Relaxed structures: TiN(001) on BaO-ended BaZrO3(001) (cubic perovskite structure)

The metal film is strained to fit the substrate, and the learned potential PET-MAD placed it. DFT then relaxed the substrate's upper half and the film's two nearest planes, with the rest of the film rigid.

The substrate's slab alone (10 Ba, 30 O and 10 Zr atoms), relaxed in r2SCAN+rVV10:
50
Lattice="4.1933 8.3866 0 -8.3866 4.1933 0 0 0 26.536" pbc="T T F"
O -4.193 2.097 5.503
Zr -2.096 2.097 5.516
O 0 2.097 5.503
O -6.29 4.193 5.5
O -2.097 4.193 5.5
O 2.097 4.193 5.5
Zr -6.29 6.29 5.516
O -4.193 6.29 5.503
Zr -2.096 6.29 5.516
O 0 6.29 5.503
Zr 2.097 6.29 5.516
O -2.097 8.386 5.5
O 2.096 8.386 5.5
O -4.194 10.483 5.503
Zr -2.096 10.483 5.516
Ba 0 0 7.491
O -2.097 2.097 7.491
Ba -4.193 4.193 7.491
Ba 0 4.193 7.491
O -6.29 6.29 7.491
O -2.097 6.29 7.491
O 2.097 6.29 7.491
Ba -4.193 8.387 7.491
Ba 0 8.387 7.491
O -2.097 10.483 7.491
O 0 2.095 9.644
O -6.29 4.193 9.643
O -2.096 4.193 9.643
O 2.097 4.193 9.643
O -4.193 6.289 9.644
O 0 6.289 9.644
O -2.096 8.386 9.643
O 2.097 8.386 9.643
O -4.193 10.482 9.643
O 0 10.482 9.644
Zr -2.098 2.1 9.67
Zr -6.291 6.294 9.67
Zr -2.098 6.294 9.67
Zr 2.095 6.294 9.67
Zr -2.098 10.487 9.67
Ba -0.007 0.018 11.556
Ba -4.2 4.212 11.556
Ba -0.007 4.212 11.556
Ba -4.2 8.405 11.556
Ba -0.007 8.405 11.556
O -2.091 2.08 11.696
O -6.284 6.274 11.696
O -2.091 6.274 11.696
O 2.103 6.274 11.696
O -2.091 10.467 11.696

The strained film alone (40 N and 40 Ti atoms), relaxed in r2SCAN+rVV10:
80
Lattice="4.1933 8.3866 0 -8.3866 4.1933 0 0 0 26.536" pbc="T T F"
N -1.213 1.534 13.86
N -0.794 4.469 13.86
N -3.729 4.889 13.86
N -6.664 5.308 13.86
N 2.561 6.985 13.86
N -0.374 7.405 13.86
N -3.31 7.824 13.86
N -6.245 8.243 13.86
N 0.045 10.34 13.86
N -2.89 10.759 13.86
Ti 0.464 2.792 14.02
Ti -2.471 3.211 14.02
Ti -5.406 3.631 14.02
Ti 0.884 5.727 14.02
Ti -2.052 6.147 14.02
Ti -4.987 6.566 14.02
Ti 1.303 8.663 14.02
Ti -1.632 9.082 14.02
Ti -4.568 9.501 14.02
Ti -4.148 12.437 14.02
Ti -1.213 1.534 16.031
N 0.464 2.792 16.018
N -2.471 3.212 16.018
N -5.406 3.631 16.018
Ti -0.794 4.47 16.031
Ti -3.729 4.889 16.031
Ti -6.664 5.308 16.031
N 0.884 5.727 16.018
N -2.052 6.147 16.018
N -4.987 6.566 16.018
Ti 2.561 6.986 16.031
Ti -0.374 7.405 16.031
Ti -3.31 7.824 16.031
Ti -6.245 8.244 16.031
N 1.303 8.663 16.018
N -1.632 9.082 16.018
N -4.567 9.501 16.018
Ti 0.045 10.34 16.031
Ti -2.89 10.759 16.031
N -4.148 12.437 16.018
N -1.214 1.534 18.149
Ti 0.464 2.792 18.149
Ti -2.471 3.211 18.149
Ti -5.407 3.631 18.149
N -0.794 4.469 18.149
N -3.729 4.889 18.149
N -6.665 5.308 18.149
Ti 0.883 5.727 18.149
Ti -2.052 6.147 18.149
Ti -4.987 6.566 18.149
N 2.56 6.985 18.149
N -0.375 7.405 18.149
N -3.31 7.824 18.149
N -6.245 8.243 18.149
Ti 1.302 8.663 18.149
Ti -1.633 9.082 18.149
Ti -4.568 9.501 18.149
N 0.045 10.34 18.149
N -2.891 10.759 18.149
Ti -4.149 12.436 18.149
Ti -1.214 1.534 20.262
N 0.464 2.792 20.262
N -2.471 3.211 20.262
N -5.407 3.631 20.262
Ti -0.794 4.469 20.262
Ti -3.729 4.889 20.262
Ti -6.665 5.308 20.262
N 0.883 5.727 20.262
N -2.052 6.147 20.262
N -4.987 6.566 20.262
Ti 2.56 6.985 20.262
Ti -0.375 7.405 20.262
Ti -3.31 7.824 20.262
Ti -6.245 8.243 20.262
N 1.302 8.663 20.262
N -1.633 9.082 20.262
N -4.568 9.501 20.262
Ti 0.045 10.34 20.262
Ti -2.891 10.759 20.262
N -4.149 12.436 20.262
